Relaxed point defects in Ru3SeS5 (Pmn21)

Each is one defect in a periodic cell, named by the atoms that it adds and removes. Nearby atoms may have rearranged, and its site needn't be the most stable one. Unless it was free, the lattice is the bulk crystal's, which may come from another functional.

S in place of one Ru atom (Ru23S41Se8, charge -2), loosely relaxed in r2SCAN:
72
Lattice="0 9.2536 5.7084 0 9.2536 -5.7084 -10.8271 0 5.7084" pbc="T T T"
S -3.6 9.047 -3.553
Se -0.017 8.99 -3.558
Ru -1.842 10.43 -2.856
S -0.012 7.13 -2.17
S -3.596 7.216 -2.175
S -3.6 11.838 -2.191
S -0.017 11.731 -2.134
S -9.053 9.352 -0.775
S -1.82 4.868 -0.703
Se -5.386 9.532 -0.687
S -1.796 9.475 -0.702
S -1.791 14.123 -0.698
Ru -0.007 8.073 -0.05
Ru -0.012 17.275 -0.066
Ru -3.576 3.466 0.011
Ru -0.069 3.451 -0.046
Ru -7.24 8.099 0.009
Ru -3.559 8.078 -0.002
Ru -3.506 12.718 -0.009
S -7.533 12.131 0.541
S -1.809 2.063 0.671
S -9.014 6.681 0.658
S -1.801 6.688 0.67
S -5.405 6.785 0.712
S -5.097 11.278 0.733
S -1.762 11.319 0.675
S -1.797 15.95 0.679
S -9.246 11.334 0.781
S -7.216 4.418 2.145
S -3.611 4.424 2.166
Se -0.013 4.384 2.168
S -3.587 9.009 2.176
S -7.218 9.075 2.155
Se 0 13.636 2.161
S -3.596 13.67 2.16
S -7.166 13.751 2.274
Ru -5.405 1.203 2.784
Ru -9.011 5.835 2.839
Ru -5.4 5.841 2.824
Ru -5.373 10.419 2.841
Ru -5.383 15.091 2.839
Ru -1.838 5.8 2.86
Ru -9.038 10.397 2.923
Ru -1.821 10.417 2.859
Ru -8.985 15.04 2.867
Ru -1.839 15.052 2.858
S -7.177 2.602 3.43
S -0.006 7.099 3.538
S -7.209 7.195 3.524
S -3.616 7.192 3.539
S -7.194 16.459 3.539
S -7.199 11.794 3.575
S -3.592 11.805 3.552
Se -5.467 4.857 5.041
S -9.106 4.956 4.995
S -9.016 9.448 5.026
Se -5.424 9.494 5.027
S -1.798 9.459 5.004
S -9.011 14.097 5.006
Se -5.404 14.151 5.031
Ru -7.253 8.075 5.709
Ru -3.566 8.096 5.713
Ru -10.811 12.689 5.664
Ru -7.242 12.711 5.707
S -9.058 6.655 6.334
S -5.387 6.732 6.369
S -9.019 11.326 6.39
S -5.405 11.397 6.4
Se -10.818 8.999 7.86
S -7.199 9.037 7.852
Ru -8.967 10.403 8.533
S -10.815 11.74 9.261

S in place of one Ru atom (Ru23S41Se8, charge -1, atomic moments summing to 0.8 μB), loosely relaxed in r2SCAN:
72
Lattice="0 9.2536 5.7084 0 9.2536 -5.7084 -10.8271 0 5.7084" pbc="T T T"
Se -0.006 9 -3.563
S -3.598 9.04 -3.548
Ru -1.837 10.427 -2.851
S -0.016 7.139 -2.176
S -3.601 7.208 -2.174
S -3.606 11.832 -2.185
S -0.007 11.733 -2.141
S -9.034 9.355 -0.773
S -1.814 4.853 -0.7
Se -5.399 9.517 -0.696
S -1.797 9.476 -0.697
S -1.805 14.108 -0.692
Ru -0.002 17.28 -0.065
Ru -3.57 3.461 0.015
Ru -0.057 3.458 -0.046
Ru -7.235 8.083 0.001
Ru -3.561 8.078 0
Ru -0.009 8.072 -0.05
Ru -3.547 12.704 0.007
S -7.527 12.347 0.426
S -1.798 2.054 0.673
S -9.014 6.673 0.653
S -1.799 6.685 0.675
S -5.402 6.777 0.711
S -5.148 11.268 0.75
S -1.774 11.308 0.677
S -1.794 15.947 0.683
S -9.157 11.376 0.797
S -7.217 4.419 2.148
S -3.614 4.415 2.171
Se -0.016 4.38 2.172
S -3.584 9.002 2.18
S -7.205 9.053 2.159
Se -0.002 13.631 2.158
S -3.597 13.658 2.171
S -7.178 13.737 2.317
Ru -5.401 1.201 2.787
Ru -9.013 5.836 2.832
Ru -5.399 5.838 2.822
Ru -5.373 10.422 2.84
Ru -5.384 15.075 2.836
Ru -1.842 5.791 2.863
Ru -9.003 10.407 2.907
Ru -1.823 10.412 2.865
Ru -8.99 15.037 2.864
Ru -1.84 15.047 2.86
S -7.189 2.581 3.419
S -0.01 7.099 3.539
S -7.21 7.194 3.521
S -3.613 7.191 3.542
S -7.195 16.458 3.533
S -7.189 11.777 3.576
S -3.589 11.808 3.555
Se -5.456 4.874 5.038
S -9.154 4.982 4.981
S -9.021 9.45 5.023
Se -5.415 9.491 5.034
S -1.793 9.459 5.011
S -9.018 14.093 5.012
Se -5.398 14.145 5.038
Ru -7.254 8.073 5.706
Ru -3.563 8.092 5.719
Ru -10.823 12.683 5.662
Ru -7.245 12.707 5.71
S -9.057 6.662 6.341
S -5.389 6.736 6.376
S -9.028 11.321 6.386
S -5.401 11.391 6.399
S -7.202 9.031 7.849
Se -10.822 8.993 7.861
Ru -8.972 10.4 8.531
S -10.814 11.741 9.26

One Ru vacancy (Ru47S80Se16, charge -2), relaxed in r2SCAN:
143
Lattice="10.8271 -9.2536 0 -10.8271 -9.2536 0 0 -9.2536 -11.4168" pbc="T T T"
Ru -3.572 -24.299 -11.405
Ru 3.572 -24.299 -11.404
Ru -7.256 -19.674 -11.405
Ru -3.573 -19.673 -11.404
Ru 3.573 -19.673 -11.404
Ru 7.255 -19.675 -11.406
Ru -3.572 -15.047 -11.407
Ru 3.572 -15.045 -11.406
S -1.793 -21.085 -10.741
S 1.794 -21.084 -10.74
S -5.417 -20.993 -10.721
S 5.416 -20.994 -10.721
S -9.033 -16.455 -10.734
S -1.795 -16.459 -10.742
S 1.796 -16.459 -10.743
S 9.033 -16.455 -10.734
S -5.416 -16.365 -10.719
S 5.416 -16.365 -10.719
S -1.795 -11.832 -10.743
S 1.796 -11.832 -10.744
Se -0.001 -23.428 -9.193
Se 0 -18.765 -9.242
S -7.222 -18.721 -9.241
S -3.62 -18.721 -9.245
S 3.618 -18.722 -9.244
S 7.22 -18.722 -9.242
S -7.216 -14.09 -9.241
S -3.613 -14.098 -9.246
Se 0 -14.14 -9.248
S 3.611 -14.097 -9.246
S 7.215 -14.09 -9.242
Se -0.001 -9.506 -9.24
Ru -1.859 -21.945 -8.552
Ru 1.858 -21.945 -8.552
Ru -8.992 -17.332 -8.565
Ru -5.421 -17.299 -8.6
Ru 5.42 -17.298 -8.6
Ru 8.99 -17.333 -8.565
Ru -5.411 -12.676 -8.6
Ru -1.84 -12.716 -8.551
Ru 1.839 -12.715 -8.552
Ru 5.41 -12.677 -8.6
Ru -1.843 -17.338 -8.547
Ru 1.842 -17.337 -8.547
S 0 -20.642 -7.872
S -3.619 -20.546 -7.894
S 3.619 -20.546 -7.893
S 0 -16.018 -7.865
S -7.227 -15.918 -7.883
S -3.621 -15.929 -7.885
S 3.622 -15.928 -7.885
S 7.227 -15.919 -7.884
S -0.001 -11.384 -7.861
S -3.614 -11.302 -7.884
S 3.615 -11.301 -7.884
S -0.001 -6.742 -7.84
S -1.801 -18.287 -6.388
S 1.799 -18.287 -6.389
Se -5.42 -18.244 -6.389
Se 5.419 -18.244 -6.389
S -1.805 -13.661 -6.39
S 1.803 -13.661 -6.39
S -9.031 -13.592 -6.368
Se -5.435 -13.62 -6.385
Se 5.435 -13.62 -6.385
S 9.029 -13.592 -6.369
S -1.816 -8.999 -6.349
S 1.814 -8.998 -6.35
Ru 0 -19.698 -5.762
Ru -3.578 -19.655 -5.696
Ru 3.576 -19.655 -5.695
Ru 0 -15.079 -5.746
Ru -7.271 -15.043 -5.694
Ru -3.582 -15.044 -5.697
Ru 3.582 -15.043 -5.696
Ru 7.271 -15.044 -5.696
Ru 0 -10.458 -5.73
Ru -3.576 -10.431 -5.696
Ru 3.576 -10.431 -5.695
S -9.011 -11.854 -5.072
S 9.012 -11.854 -5.072
S -1.799 -16.453 -5.032
S 1.8 -16.453 -5.033
S -5.434 -16.365 -5.015
S 5.434 -16.365 -5.015
S -1.796 -11.826 -5.033
S 1.797 -11.826 -5.033
S -5.418 -11.739 -5.012
S 5.418 -11.74 -5.012
S -1.791 -7.254 -5.041
S 1.793 -7.254 -5.04
Se 0.001 -4.946 -3.634
Se 0 -18.778 -3.54
S -7.231 -14.11 -3.539
S -3.619 -14.099 -3.539
Se 0 -14.14 -3.534
S 3.617 -14.099 -3.538
S 7.23 -14.111 -3.54
S -7.218 -9.474 -3.538
S -3.617 -9.482 -3.53
Se 0 -9.511 -3.528
S 3.617 -9.483 -3.529
S 7.216 -9.475 -3.538
Ru -5.422 -12.687 -2.894
Ru 5.423 -12.687 -2.893
Ru -5.418 -8.057 -2.892
Ru 5.418 -8.056 -2.891
Ru -1.839 -17.341 -2.842
Ru 1.839 -17.34 -2.842
Ru -9.003 -12.73 -2.84
Ru -1.843 -12.717 -2.845
Ru 1.843 -12.716 -2.845
Ru 9.003 -12.731 -2.84
Ru -1.865 -8.114 -2.838
Ru 1.865 -8.113 -2.838
S -0.001 -16.019 -2.152
S -3.614 -15.932 -2.178
S 3.616 -15.931 -2.178
S 0 -11.392 -2.159
S -7.224 -11.313 -2.182
S -3.623 -11.307 -2.178
S 3.625 -11.307 -2.178
S 7.225 -11.313 -2.183
S -3.616 -6.687 -2.182
S 0 -6.73 -2.196
S 3.618 -6.687 -2.181
S 0 -2.159 -2.168
S -1.799 -13.658 -0.678
S 1.797 -13.658 -0.679
Se -5.416 -13.622 -0.683
Se 5.416 -13.622 -0.683
S -9.029 -9.036 -0.684
Se -5.416 -8.995 -0.68
S -1.798 -9.034 -0.68
S 1.797 -9.034 -0.68
Se 5.416 -8.995 -0.68
S 9.027 -9.036 -0.684
S -1.794 -4.414 -0.696
S 1.792 -4.413 -0.696
Ru 0 -15.082 -0.033
Ru 0 -10.453 -0.037
Ru 0 -5.826 -0.041
Ru 0 -1.204 -0.04

One Se vacancy (Ru48S80Se15, charge -4), relaxed in r2SCAN:
143
Lattice="10.8271 -9.2536 0 -10.8271 -9.2536 0 0 -9.2536 -11.4168" pbc="T T T"
Ru -3.575 -24.291 -11.393
Ru 3.575 -24.293 -11.392
Ru -7.251 -19.668 -11.403
Ru -3.562 -19.671 -11.401
Ru 3.562 -19.674 -11.4
Ru 7.252 -19.667 -11.402
Ru -3.571 -15.041 -11.4
Ru 3.571 -15.044 -11.4
S -1.769 -25.617 -10.673
S 1.771 -25.617 -10.67
S -1.769 -21.086 -10.718
S 1.772 -21.085 -10.72
S -5.402 -20.98 -10.709
S 5.406 -20.979 -10.707
S -5.415 -16.354 -10.713
S -1.797 -16.445 -10.73
S 1.799 -16.445 -10.729
S 5.419 -16.355 -10.714
S -1.798 -11.81 -10.727
S 1.801 -11.811 -10.727
S -7.223 -18.706 -9.25
S -3.603 -18.72 -9.25
S 3.602 -18.72 -9.251
S 7.222 -18.705 -9.25
Se -0.002 -18.765 -9.243
S -7.249 -14.096 -9.248
S -3.622 -14.081 -9.249
Se -0.001 -14.126 -9.244
S 3.622 -14.082 -9.249
S 7.247 -14.094 -9.249
Se -0.001 -9.476 -9.242
Ru -5.407 -17.31 -8.602
Ru 5.409 -17.31 -8.603
Ru -5.441 -12.683 -8.592
Ru 5.441 -12.682 -8.594
Ru -1.797 -21.952 -8.546
Ru 1.796 -21.957 -8.545
Ru -8.98 -17.348 -8.533
Ru -1.839 -17.336 -8.547
Ru 1.839 -17.34 -8.547
Ru 8.981 -17.345 -8.534
Ru -1.848 -12.711 -8.548
Ru 1.848 -12.715 -8.548
S 0.004 -6.62 -7.989
S 0.001 -20.706 -7.873
S -3.564 -20.612 -7.874
S 3.563 -20.612 -7.877
S -7.211 -15.952 -7.879
S 0.002 -16.025 -7.856
S 7.215 -15.951 -7.879
S -3.616 -15.945 -7.872
S 3.618 -15.947 -7.873
S 0.002 -11.395 -7.863
S -3.631 -11.313 -7.882
S 3.632 -11.315 -7.882
Se -5.406 -18.267 -6.402
S -1.794 -18.304 -6.397
S 1.793 -18.307 -6.398
Se 5.404 -18.265 -6.401
S -9.051 -13.705 -6.425
S -1.804 -13.668 -6.396
S 1.803 -13.67 -6.395
S 9.05 -13.707 -6.428
Se -5.425 -13.631 -6.391
Se 5.421 -13.632 -6.392
S -1.793 -9.037 -6.403
S 1.793 -9.038 -6.402
Ru -3.56 -19.677 -5.693
Ru 0.001 -19.715 -5.749
Ru 3.562 -19.682 -5.696
Ru -7.259 -15.052 -5.702
Ru 0.001 -15.075 -5.742
Ru -3.572 -15.042 -5.692
Ru 3.574 -15.046 -5.693
Ru 7.258 -15.05 -5.703
Ru 0.001 -10.458 -5.744
Ru -3.575 -10.417 -5.696
Ru 3.576 -10.42 -5.694
Ru 0.001 -5.826 -5.742
S -5.41 -16.357 -5.006
S -1.793 -16.437 -5.013
S 1.795 -16.437 -5.012
S 5.416 -16.357 -5.007
S -9.033 -11.824 -5.02
S -1.799 -11.814 -5.022
S 1.801 -11.814 -5.02
S 9.035 -11.82 -5.019
S -5.415 -11.733 -5.007
S 5.418 -11.733 -5.007
S -1.784 -7.197 -5.034
S 1.786 -7.198 -5.033
Se -0.001 -18.755 -3.539
S -7.217 -14.086 -3.546
S -3.614 -14.086 -3.538
Se -0.001 -14.133 -3.533
S 3.613 -14.085 -3.539
S 7.217 -14.086 -3.545
S -7.217 -9.461 -3.545
S -3.611 -9.458 -3.544
Se -0.001 -9.503 -3.542
S 3.611 -9.458 -3.545
S 7.217 -9.459 -3.544
Se -0.002 -4.88 -3.55
Ru -5.416 -12.676 -2.888
Ru 5.417 -12.677 -2.888
Ru -5.414 -8.054 -2.891
Ru 5.415 -8.053 -2.891
Ru -1.841 -17.335 -2.829
Ru 1.842 -17.34 -2.829
Ru -8.988 -12.717 -2.835
Ru -1.841 -12.71 -2.84
Ru 1.841 -12.712 -2.838
Ru 8.988 -12.713 -2.834
Ru -1.841 -8.086 -2.839
Ru 1.842 -8.089 -2.839
S -3.611 -15.944 -2.155
S 3.613 -15.945 -2.155
S 0.002 -11.401 -2.151
S -7.212 -11.314 -2.169
S -3.61 -11.32 -2.164
S 3.612 -11.321 -2.164
S 7.214 -11.316 -2.167
S 0.002 -6.768 -2.151
S -3.615 -6.687 -2.168
S 3.617 -6.688 -2.169
S 0.002 -16.019 -2.088
S 0.002 -2.146 -2.146
S -1.788 -13.665 -0.668
S 1.787 -13.665 -0.666
Se -5.414 -13.625 -0.682
Se 5.41 -13.625 -0.681
S -9.026 -9.043 -0.678
Se -5.407 -9.002 -0.685
S -1.798 -9.043 -0.689
S 1.796 -9.044 -0.688
Se 5.405 -9.003 -0.684
S 9.024 -9.042 -0.678
S -1.799 -4.418 -0.685
S 1.798 -4.418 -0.685
Ru 0 -15.081 -0.03
Ru 0 -10.445 -0.041
Ru 0 -5.827 -0.03
Ru 0 -1.198 -0.033
